Relaxed surfaces of Zn2MoCo3S8 (P-43m)

Miller indices refer to the conventional cell with roughly a = 9.7 Å. A slab's termination, or an adsorbate's site, needn't be the most stable one. Unless it was free, the lattice is the bulk crystal's, which may come from another functional.

A (100) slab (24 Co, 8 Mo, 64 S and 16 Zn atoms), relaxed in r2SCAN with the first 56 atoms held:
112
Lattice="9.6744 0 0 0 9.6744 0 0 0 32.657" pbc="T T F"
Zn 2.224 2.224 11.738
Zn 7.45 7.45 11.738
S 6.179 1.322 13.01
S 8.353 3.496 13.01
S 1.322 6.179 13.01
S 3.496 8.353 13.01
S 3.548 3.548 13.062
S 6.126 6.126 13.062
Co 8.46 1.214 13.151
Co 1.214 8.46 13.151
S 1.035 1.035 13.281
Mo 5.849 3.825 13.339
Mo 3.825 5.849 13.339
S 8.639 8.639 13.281
Zn 4.837 0 14.351
Zn 0 4.837 14.351
S 8.639 1.035 15.422
Mo 3.825 3.825 15.363
Mo 5.849 5.849 15.363
S 1.035 8.639 15.422
Co 1.214 1.214 15.551
S 6.126 3.548 15.64
S 3.548 6.126 15.64
Co 8.46 8.46 15.551
S 3.496 1.322 15.693
S 1.322 3.496 15.693
S 8.353 6.179 15.693
S 6.179 8.353 15.693
Zn 7.45 2.224 16.964
Zn 2.224 7.45 16.964
S 1.364 1.364 17.824
S 8.31 8.31 17.824
S 3.496 3.496 17.867
S 6.179 6.179 17.867
Co 3.637 1.214 17.974
Co 1.214 3.637 17.974
Co 8.46 6.037 17.974
Co 6.037 8.46 17.974
S 5.908 1.035 18.153
S 8.639 3.767 18.153
S 1.035 5.908 18.153
S 3.767 8.639 18.153
Zn 0 0 19.188
Zn 4.837 4.837 19.188
S 3.767 1.035 20.223
S 1.035 3.767 20.223
S 8.639 5.908 20.223
S 5.908 8.639 20.223
Co 6.037 1.214 20.402
Co 8.46 3.637 20.402
Co 1.214 6.037 20.402
Co 3.637 8.46 20.402
S 6.179 3.496 20.51
S 3.496 6.179 20.51
S 8.31 1.364 20.552
S 1.364 8.31 20.552
Zn 6.521 3.153 8.117
S 3.461 3.461 8.135
S 6.213 6.213 8.135
Zn 3.153 6.521 8.117
S 1.38 1.38 8.241
S 8.294 8.294 8.241
S 5.805 1.068 8.379
S 8.607 3.87 8.379
S 1.068 5.805 8.379
S 3.87 8.607 8.379
Co 3.567 1.219 8.467
Co 1.219 3.567 8.467
Co 8.455 6.107 8.467
Co 6.107 8.455 8.467
Zn 4.837 4.837 9.446
Zn 0 0 9.484
S 3.768 1.003 10.598
S 1.003 3.768 10.598
S 8.672 5.906 10.598
S 5.906 8.672 10.598
Co 6.012 1.217 10.736
Co 8.457 3.662 10.736
Co 1.217 6.012 10.736
Co 3.662 8.457 10.736
S 6.165 3.509 10.831
S 3.509 6.165 10.831
S 8.301 1.373 10.869
S 1.373 8.301 10.869
Zn 2.227 2.227 21.401
Zn 7.447 7.447 21.401
S 6.178 1.305 22.697
S 8.369 3.497 22.697
S 3.582 3.582 22.659
S 6.092 6.092 22.659
S 1.305 6.178 22.697
S 3.497 8.369 22.697
Co 8.478 1.196 22.792
Co 1.196 8.478 22.792
S 1.015 1.015 22.911
S 8.659 8.659 22.911
Mo 5.889 3.785 23.046
Mo 3.785 5.889 23.046
Zn 4.837 0 24.151
Zn 0 4.837 24.151
Mo 3.767 3.767 24.896
Mo 5.908 5.908 24.896
Co 1.2 1.2 25.016
Co 8.474 8.474 25.016
S 8.635 1.039 25.06
S 1.039 8.635 25.06
S 3.454 1.374 25.362
S 1.374 3.454 25.362
S 6.091 3.583 25.406
S 3.583 6.091 25.406
S 8.3 6.22 25.362
S 6.22 8.3 25.362

A (100) slab (24 Co, 8 Mo, 64 S and 16 Zn atoms), relaxed in r2SCAN:
112
Lattice="9.6744 0 0 0 9.6744 0 0 0 33.9288" pbc="T T F"
S 6.089 3.515 8.249
S 3.585 6.159 8.249
S 8.689 0.976 8.397
S 3.363 1.495 8.35
S 6.311 8.179 8.35
S 0.985 8.698 8.397
S 1.305 3.532 8.629
S 8.37 6.142 8.629
Co 1.181 1.23 8.695
Mo 3.83 3.91 8.732
Mo 5.844 5.764 8.732
Co 8.493 8.444 8.695
Zn 4.837 0 8.898
Zn 7.466 2.314 9.722
Zn 2.209 7.361 9.722
S 1.357 1.396 10.82
S 8.318 8.278 10.82
Co 3.573 1.266 10.928
Co 1.213 3.626 10.942
Co 8.461 6.048 10.942
Co 6.101 8.409 10.928
S 5.93 1.096 10.998
S 3.487 3.51 10.954
S 6.188 6.165 10.954
S 3.744 8.578 10.998
S 8.624 3.774 11.073
S 1.05 5.9 11.073
Zn 0 0 12.156
Zn 4.837 4.837 12.281
S 3.761 1.024 13.128
S 5.914 8.65 13.128
S 1.023 3.77 13.173
S 8.651 5.904 13.173
Co 6.037 1.213 13.321
Co 8.459 3.628 13.336
Co 1.215 6.046 13.336
Co 3.637 8.462 13.321
S 8.313 1.357 13.49
S 6.195 3.474 13.473
S 3.479 6.2 13.473
S 1.362 8.317 13.49
Zn 2.213 2.212 14.342
Zn 7.461 7.462 14.342
S 6.177 1.313 15.605
S 8.357 3.494 15.628
S 1.318 6.181 15.628
S 3.498 8.362 15.605
S 3.55 3.548 15.666
S 6.125 6.126 15.666
Co 8.46 1.211 15.76
Co 1.214 8.464 15.76
S 1.034 1.037 15.895
S 8.64 8.638 15.895
Mo 5.852 3.822 15.958
Mo 3.822 5.852 15.958
Zn 4.837 0 16.96
Zn 0 4.837 16.968
S 8.638 1.034 18.034
Mo 3.822 3.822 17.971
Mo 5.852 5.852 17.971
S 1.037 8.64 18.034
Co 1.211 1.214 18.169
Co 8.464 8.46 18.169
S 3.494 1.318 18.301
S 1.313 3.498 18.324
S 6.126 3.55 18.262
S 3.548 6.125 18.262
S 8.362 6.177 18.324
S 6.181 8.357 18.301
Zn 7.462 2.213 19.587
Zn 2.212 7.461 19.587
S 1.357 1.362 20.439
S 8.317 8.313 20.439
S 3.474 3.479 20.456
S 6.2 6.195 20.456
Co 3.628 1.215 20.593
Co 1.213 3.637 20.608
Co 8.462 6.037 20.608
Co 6.046 8.459 20.593
S 5.904 1.023 20.755
S 8.65 3.761 20.801
S 1.024 5.914 20.801
S 3.77 8.651 20.755
Zn 4.837 4.837 21.647
Zn 0 0 21.773
S 3.774 1.05 22.856
S 1.096 3.744 22.93
S 8.578 5.93 22.93
S 5.9 8.624 22.856
Co 6.048 1.213 22.987
S 6.165 3.487 22.975
Co 8.409 3.573 23.001
Co 1.266 6.101 23.001
S 3.51 6.188 22.975
Co 3.626 8.461 22.987
S 8.278 1.357 23.109
S 1.396 8.318 23.109
Zn 2.314 2.209 24.207
Zn 7.361 7.466 24.207
Zn 0 4.837 25.031
Co 8.444 1.181 25.234
Mo 5.764 3.83 25.197
Mo 3.91 5.844 25.197
Co 1.23 8.493 25.234
S 6.142 1.305 25.3
S 3.532 8.37 25.3
S 0.976 0.985 25.532
S 8.698 8.689 25.532
S 8.179 3.363 25.579
S 1.495 6.311 25.579
S 3.515 3.585 25.68
S 6.159 6.089 25.68

A (110) slab (24 Co, 8 Mo, 64 S and 16 Zn atoms), relaxed in r2SCAN with the first 52 atoms held:
112
Lattice="9.6744 0 0 0 13.6816 0 0 0 27.0481" pbc="T T F"
Zn 0 0 10.986
Mo 3.825 1.431 10.986
S 6.126 1.823 10.986
S 1.322 1.897 10.986
Zn 7.45 3.696 10.986
S 1.364 4.912 10.986
Co 3.637 5.124 10.986
S 5.908 5.377 10.986
Zn 0 6.841 10.986
S 5.908 8.305 10.986
Co 3.637 8.558 10.986
S 1.364 8.77 10.986
Zn 7.45 9.986 10.986
S 1.322 11.785 10.986
S 6.126 11.859 10.986
Mo 3.825 12.25 10.986
Mo 5.849 0 12.417
S 3.767 6.841 12.45
S 3.496 3.434 12.523
S 3.496 10.247 12.523
Co 1.214 3.411 12.699
Co 6.037 6.841 12.703
Co 1.214 10.271 12.699
S 3.548 0 12.808
S 8.353 0 12.883
S 8.639 3.445 12.917
S 8.31 6.841 12.915
S 8.639 10.236 12.917
Zn 2.224 6.841 14.131
S 6.179 1.537 14.42
Co 8.46 1.713 14.396
S 1.035 1.932 14.431
Zn 4.837 3.42 14.406
S 1.035 4.909 14.381
Co 8.46 5.128 14.416
S 6.179 5.304 14.392
S 6.179 8.378 14.392
Co 8.46 8.554 14.416
S 1.035 8.772 14.381
Zn 4.837 10.261 14.406
S 1.035 11.75 14.431
Co 8.46 11.968 14.396
S 6.179 12.144 14.42
Zn 2.224 0 14.681
S 8.31 0 15.897
S 8.639 3.395 15.895
S 8.353 6.841 15.929
S 8.639 10.286 15.895
S 3.548 6.841 16.004
Co 6.037 0 16.109
Co 1.214 3.43 16.113
Co 1.214 10.251 16.113
S 0.865 1.985 7.47
S 0.865 11.696 7.47
S 6.237 1.562 7.551
S 0.979 4.975 7.568
S 6.329 5.341 7.551
S 6.329 8.34 7.551
S 0.979 8.707 7.568
S 6.237 12.12 7.551
Zn 1.652 0 7.874
Co 8.392 1.755 7.883
Co 8.493 5.167 7.851
Co 8.493 8.515 7.851
Co 8.392 11.927 7.883
Zn 5.266 3.482 8.066
Zn 5.266 10.2 8.066
Zn 2.002 6.841 8.15
S 3.551 0 9.134
S 8.321 0 9.112
S 8.68 3.466 9.083
S 8.291 6.841 9.115
S 8.68 10.215 9.083
Co 1.188 3.43 9.241
Co 1.188 10.251 9.241
Co 6.088 6.841 9.259
S 3.49 3.438 9.444
S 3.49 10.244 9.444
Mo 5.854 0 9.534
S 3.794 6.841 9.493
S 3.494 3.421 16.291
S 3.494 10.261 16.291
S 3.775 0 16.359
Mo 5.863 6.841 16.362
S 1.411 1.863 17.741
S 1.411 11.818 17.741
S 5.897 1.512 17.768
Co 3.649 1.716 17.81
S 6.125 4.949 17.765
S 1.303 4.978 17.841
Mo 3.807 5.395 17.842
Mo 3.807 8.287 17.842
S 1.303 8.704 17.841
S 6.125 8.732 17.765
Co 3.649 11.966 17.81
S 5.897 12.169 17.768
Zn 9.555 0 17.917
Zn 7.629 3.109 17.985
Zn 9.451 6.841 18.048
Zn 7.629 10.573 17.985
Mo 5.947 6.841 19.041
Co 6.067 0 19.255
Co 1.258 3.339 19.255
Co 1.258 10.342 19.255
S 3.855 0 19.358
S 3.467 3.402 19.394
S 3.467 10.279 19.394
S 8.152 0 19.7
S 3.693 6.841 19.744
S 8.911 3.082 19.805
S 8.911 10.6 19.805
S 8.067 6.841 19.895

A (210) slab (36 Co, 12 Mo, 96 S and 24 Zn atoms), relaxed in r2SCAN with the first 58 atoms held:
168
Lattice="9.6744 0 0 0 21.6326 0 0 0 27.5595" pbc="T T F"
Zn 0 4.327 11.617
Zn 4.837 15.143 11.617
S 3.496 0.609 11.998
S 8.353 11.416 11.98
S 5.908 5.715 12.079
S 3.548 11.393 12.05
S 1.035 16.547 12.111
Co 8.46 16.765 12.147
Co 1.214 0.531 12.157
Co 3.637 5.955 12.159
S 1.364 6.157 12.227
S 6.179 16.925 12.225
S 8.639 0.494 12.375
Mo 5.849 11.269 12.422
Zn 7.45 7.31 12.611
S 3.767 3.864 13.005
S 8.639 14.696 13.037
Zn 2.224 18.301 12.959
Co 6.037 3.784 13.245
S 1.322 9.017 13.18
S 6.126 9.087 13.203
Co 1.214 14.594 13.233
S 6.179 19.842 13.197
Co 8.46 20.016 13.231
Mo 3.825 9.458 13.327
S 1.035 20.212 13.333
S 8.31 3.716 13.447
S 3.496 14.56 13.407
Zn 4.837 0 13.78
Zn 0 10.816 13.78
S 8.31 17.916 14.113
S 1.035 1.42 14.227
S 3.496 7.072 14.152
Mo 3.825 12.174 14.232
Co 8.46 1.616 14.329
Co 1.214 7.039 14.327
Co 6.037 17.849 14.314
S 6.179 1.791 14.362
S 6.126 12.546 14.356
S 1.322 12.616 14.38
S 8.639 6.937 14.523
Zn 2.224 3.332 14.6
S 3.767 17.769 14.554
Zn 7.45 14.322 14.948
Mo 5.849 10.364 15.138
S 8.639 21.138 15.184
S 6.179 4.708 15.334
S 1.364 15.476 15.333
Co 8.46 4.867 15.412
S 1.035 5.085 15.449
Co 3.637 15.677 15.4
Co 1.214 21.102 15.402
S 3.548 10.24 15.509
S 5.908 15.917 15.48
S 8.353 10.216 15.58
S 3.496 21.024 15.562
Zn 4.837 6.49 15.943
Zn 0 17.306 15.943
S 8.099 20.087 7.531
S 3.245 9.055 7.596
S 5.758 14.111 7.592
S 3.67 20.06 7.609
S 6.44 4.162 7.732
S 1.054 3.575 7.762
S 8.649 9.122 8.047
Co 8.567 3.789 8.106
Co 1.212 9.071 8.103
S 1.7 14.581 8.098
Zn 5.069 2.613 8.172
Mo 5.938 19.85 8.253
S 3.861 12.021 8.419
Co 3.688 14.139 8.433
Zn 7.034 15.551 8.64
S 8.722 1.745 8.709
Zn 2.113 5.25 8.76
S 1.396 17.689 8.752
S 6.299 6.947 8.935
S 6.05 17.659 8.885
Co 1.193 1.698 9.029
S 3.453 1.529 9.071
Co 8.465 7.135 9.076
S 1.002 7.198 9.061
Co 5.973 12.422 9.057
S 8.239 12.357 9.125
Mo 3.748 18.173 9.065
Zn 9.577 19.426 9.24
Zn 4.734 8.624 9.273
S 8.336 5.023 9.836
S 3.527 15.795 9.852
Mo 3.828 20.825 9.877
Co 6.107 4.946 9.965
S 0.975 10.109 9.951
Co 8.42 10.29 10.034
S 6.141 10.411 10.037
Co 1.271 15.699 9.953
S 1.288 21.269 9.983
Zn 2.326 12.022 10.109
S 6.14 21.191 10.079
S 3.802 4.819 10.178
S 8.662 15.575 10.167
Zn 7.525 1.364 10.593
Mo 5.856 18.992 10.847
S 8.666 8.215 10.928
S 6.197 13.347 11.029
S 1.377 2.498 11.056
Co 3.627 2.698 11.076
S 5.933 2.936 11.117
Co 1.212 8.135 11.108
Co 8.46 13.5 11.091
S 1.067 13.724 11.112
S 3.497 8.05 11.227
S 3.541 18.926 11.202
S 8.364 18.862 11.225
S 8.359 2.761 16.331
S 3.5 13.593 16.331
S 3.533 2.642 16.357
S 5.927 18.69 16.406
S 1.058 7.903 16.479
Co 8.445 8.125 16.471
S 6.17 8.281 16.534
Co 1.219 13.525 16.453
Co 3.64 18.939 16.48
S 1.407 19.143 16.511
Mo 5.849 2.617 16.707
S 8.664 13.464 16.66
Zn 7.516 20.233 16.966
Zn 2.301 9.662 17.345
S 8.651 6.028 17.372
S 3.8 16.829 17.368
S 6.141 0.412 17.451
S 6.121 11.243 17.543
Co 8.447 11.416 17.517
S 1.315 0.353 17.56
Co 1.248 5.876 17.611
S 0.988 11.567 17.596
Co 6.089 16.743 17.581
Mo 3.828 0.728 17.702
S 3.486 5.811 17.732
S 8.312 16.666 17.739
Zn 9.547 2.108 18.307
Zn 4.75 13.074 18.295
S 8.226 9.376 18.421
Mo 3.721 3.426 18.484
Co 5.952 9.22 18.532
S 1.019 14.482 18.514
Co 8.469 14.558 18.504
Co 1.278 19.944 18.503
S 3.532 20.008 18.503
S 6.028 3.912 18.688
S 6.284 14.754 18.682
S 1.366 3.872 18.756
Zn 2.139 16.476 18.839
S 8.781 19.968 18.799
Zn 7.052 5.941 18.901
S 3.802 9.188 18.979
Mo 5.909 1.719 19.293
Zn 0.266 8.402 19.319
Co 1.231 12.579 19.444
Co 8.484 17.966 19.409
Co 3.694 7.108 19.465
S 8.661 12.551 19.517
S 6.427 17.735 19.557
S 1.553 6.761 19.777
S 1.037 18.097 19.829
S 5.836 7.424 19.931
S 3.264 12.45 19.917
S 8.065 1.527 20.031
S 3.631 1.552 19.952

A (210) slab (36 Co, 12 Mo, 96 S and 24 Zn atoms), relaxed in r2SCAN with the first 58 atoms held:
168
Lattice="9.6744 0 0 0 21.6326 0 0 0 27.5595" pbc="T T F"
Zn 0 4.327 11.617
Zn 4.837 15.143 11.617
S 3.496 0.609 11.998
S 8.353 11.416 11.98
S 5.908 5.715 12.079
S 3.548 11.393 12.05
S 1.035 16.547 12.111
Co 8.46 16.765 12.147
Co 1.214 0.531 12.157
Co 3.637 5.955 12.159
S 1.364 6.157 12.227
S 6.179 16.925 12.225
S 8.639 0.494 12.375
Mo 5.849 11.269 12.422
Zn 7.45 7.31 12.611
S 3.767 3.864 13.005
S 8.639 14.696 13.037
Zn 2.224 18.301 12.959
Co 6.037 3.784 13.245
S 1.322 9.017 13.18
S 6.126 9.087 13.203
Co 1.214 14.594 13.233
S 6.179 19.842 13.197
Co 8.46 20.016 13.231
Mo 3.825 9.458 13.327
S 1.035 20.212 13.333
S 8.31 3.716 13.447
S 3.496 14.56 13.407
Zn 4.837 0 13.78
Zn 0 10.816 13.78
S 8.31 17.916 14.113
S 1.035 1.42 14.227
S 3.496 7.072 14.152
Mo 3.825 12.174 14.232
Co 8.46 1.616 14.329
Co 1.214 7.039 14.327
Co 6.037 17.849 14.314
S 6.179 1.791 14.362
S 6.126 12.546 14.356
S 1.322 12.616 14.38
S 8.639 6.937 14.523
Zn 2.224 3.332 14.6
S 3.767 17.769 14.554
Zn 7.45 14.322 14.948
Mo 5.849 10.364 15.138
S 8.639 21.138 15.184
S 6.179 4.708 15.334
S 1.364 15.476 15.333
Co 8.46 4.867 15.412
S 1.035 5.085 15.449
Co 3.637 15.677 15.4
Co 1.214 21.102 15.402
S 3.548 10.24 15.509
S 5.908 15.917 15.48
S 8.353 10.216 15.58
S 3.496 21.024 15.562
Zn 4.837 6.49 15.943
Zn 0 17.306 15.943
S 8.082 20.084 7.523
S 3.268 9.162 7.625
S 5.847 14.144 7.563
S 3.656 20.051 7.619
S 6.443 4.163 7.736
S 1.057 3.576 7.753
S 8.662 9.13 8.042
S 1.61 14.705 8.022
Co 8.57 3.795 8.108
Co 1.23 9.099 8.11
Zn 5.079 2.611 8.182
Co 3.653 14.39 8.158
Mo 5.931 19.843 8.256
S 3.845 12.323 8.592
Zn 7.097 15.579 8.602
S 8.725 1.747 8.695
Zn 2.111 5.25 8.755
S 1.376 17.722 8.784
S 6.303 6.954 8.935
S 6.048 17.654 8.886
Co 1.194 1.705 9.028
S 1.012 7.212 9.048
Co 6.039 12.404 9.049
S 3.454 1.529 9.072
Co 8.473 7.14 9.076
S 8.281 12.351 9.128
Mo 3.738 18.158 9.058
Zn 9.562 19.459 9.248
Zn 4.741 8.634 9.274
S 8.341 5.033 9.839
S 3.488 15.754 9.812
Mo 3.825 20.823 9.88
Co 6.109 4.951 9.964
S 0.984 10.102 9.97
Co 8.439 10.284 10.039
S 6.161 10.41 10.032
Co 1.247 15.711 9.969
S 1.285 21.279 9.985
S 6.136 21.19 10.079
S 3.801 4.82 10.178
Zn 2.275 12.018 10.176
S 8.656 15.588 10.186
Zn 7.532 1.367 10.584
Mo 5.854 18.991 10.845
S 8.672 8.211 10.932
S 6.2 13.339 11.015
S 1.378 2.502 11.059
Co 3.629 2.699 11.076
S 5.936 2.937 11.115
Co 1.218 8.132 11.111
Co 8.459 13.505 11.094
S 1.055 13.739 11.111
S 3.503 8.049 11.227
S 3.539 18.918 11.196
S 8.358 18.865 11.228
S 8.359 2.761 16.33
S 3.5 13.593 16.332
S 3.535 2.64 16.358
S 5.927 18.691 16.405
S 1.061 7.904 16.481
Co 8.448 8.126 16.472
S 6.171 8.281 16.537
Co 1.219 13.525 16.454
Co 3.639 18.938 16.481
S 1.407 19.143 16.511
Mo 5.851 2.617 16.71
S 8.665 13.464 16.659
Zn 7.517 20.235 16.967
S 8.649 6.029 17.374
Zn 2.31 9.662 17.356
S 3.8 16.829 17.368
S 6.135 0.408 17.45
S 6.121 11.244 17.54
Co 8.447 11.416 17.516
S 1.314 0.351 17.56
Co 1.252 5.877 17.609
S 0.99 11.568 17.598
Co 6.09 16.745 17.581
Mo 3.822 0.724 17.699
S 3.494 5.818 17.737
S 8.313 16.665 17.737
Zn 9.549 2.11 18.302
Zn 4.753 13.073 18.295
S 8.226 9.377 18.421
Mo 3.72 3.425 18.482
Co 5.952 9.226 18.537
S 1.019 14.485 18.512
Co 8.469 14.558 18.503
Co 1.275 19.944 18.504
S 3.531 20.002 18.506
S 1.37 3.867 18.748
S 6.025 3.922 18.686
S 6.285 14.757 18.683
Zn 2.138 16.477 18.84
S 8.778 19.975 18.804
Zn 7.044 5.959 18.902
S 3.804 9.208 19
Mo 5.918 1.725 19.289
Zn 0.269 8.4 19.313
Co 1.233 12.584 19.444
Co 8.486 17.968 19.407
Co 3.698 7.123 19.466
S 8.662 12.553 19.515
S 6.43 17.735 19.553
S 1.559 6.761 19.768
S 1.036 18.097 19.835
S 3.647 1.548 19.947
S 5.84 7.442 19.947
S 3.264 12.468 19.923
S 8.072 1.53 20.028

A (111) slab (24 Co, 8 Mo, 64 S and 16 Zn atoms), relaxed in r2SCAN with the first 44 atoms held:
112
Lattice="13.6816 0 0 6.8408 11.8487 0 0 0 25.4094" pbc="T T F"
S 6.841 3.95 11.211
S 13.682 3.966 11.261
S 10.275 9.866 11.261
S 17.088 9.866 11.261
S 5.377 0.874 11.399
S 8.305 0.874 11.399
S 3.445 4.22 11.399
S 10.236 4.22 11.399
S 4.909 6.755 11.399
S 8.772 6.755 11.399
S 11.75 6.784 11.358
S 15.613 6.784 11.358
S 13.682 10.13 11.358
S 1.823 1.052 11.525
S 11.859 1.052 11.525
S 6.841 9.744 11.525
Zn 13.682 7.899 11.84
Zn 3.696 2.134 12.289
Zn 9.986 2.134 12.289
Zn 6.841 7.581 12.289
Mo 0 0 12.534
Co 10.271 5.93 12.876
Co 17.092 5.93 12.876
Co 13.682 11.837 12.876
Zn 6.841 3.95 13.573
Zn 13.682 3.95 13.573
Zn 10.261 9.874 13.573
Zn 17.102 9.874 13.573
S 13.682 7.899 14.134
S 11.785 5.029 14.337
S 15.579 5.029 14.337
S 10.247 7.691 14.337
S 17.116 7.691 14.337
S 12.144 10.977 14.337
S 15.219 10.977 14.337
S 6.841 1.722 14.361
S 13.682 1.775 14.359
S 4.912 5.063 14.361
S 8.77 5.063 14.361
S 8.378 10.961 14.359
S 18.985 10.961 14.359
S 3.445 1.989 14.553
S 10.236 1.989 14.553
S 6.841 7.87 14.553
Co 13.682 3.947 7.623
Co 10.259 9.875 7.623
Co 17.104 9.875 7.623
Zn 3.509 2.026 8.438
Zn 10.172 2.026 8.438
Zn 6.841 7.796 8.438
Zn 13.682 7.899 8.433
S 0 0 8.453
S 5.348 3.088 8.781
S 8.333 3.088 8.781
S 12.124 3.074 8.761
S 15.24 3.074 8.761
S 6.841 5.673 8.781
S 13.682 5.706 8.804
S 8.724 8.963 8.761
S 11.783 8.996 8.804
S 15.581 8.996 8.804
S 18.64 8.963 8.761
S 10.282 11.661 8.761
S 17.082 11.661 8.761
S 6.841 0.006 8.92
S 3.426 5.921 8.92
S 10.256 5.921 8.92
Co 6.841 1.959 10.084
Co 5.117 4.945 10.084
Co 8.564 4.945 10.084
Co 11.934 4.941 10.093
Co 15.43 4.941 10.093
Co 10.245 7.865 10.093
Co 17.118 7.865 10.093
Co 11.993 10.892 10.093
Co 15.37 10.892 10.093
Mo 13.682 1.631 10.179
Mo 8.253 11.033 10.179
Mo 19.11 11.033 10.179
Co 1.733 1 15.665
Co 5.14 1.008 15.669
Co 8.542 1.008 15.669
Co 11.949 1 15.665
Co 3.443 3.947 15.669
Co 10.239 3.947 15.669
Co 5.144 6.893 15.669
Co 8.538 6.893 15.669
Co 6.841 9.848 15.665
Mo 12.218 7.054 15.78
Mo 15.145 7.054 15.78
Mo 13.682 9.589 15.78
S 0 0 16.824
Zn 6.841 3.95 16.838
S 6.841 0.025 16.866
S 4.96 2.864 16.94
S 8.722 2.864 16.94
Zn 13.682 3.445 16.855
S 3.442 5.912 16.866
S 10.239 5.912 16.866
S 6.841 6.121 16.94
Zn 9.824 10.126 16.855
Zn 17.539 10.126 16.855
S 3.456 0.342 17.017
S 10.225 0.342 17.017
S 2.024 2.822 17.017
S 11.657 2.822 17.017
S 5.409 8.684 17.017
S 8.273 8.684 17.017
S 13.682 5.756 17.176
S 11.826 8.971 17.176
S 15.538 8.971 17.176
Mo 13.682 7.899 17.912
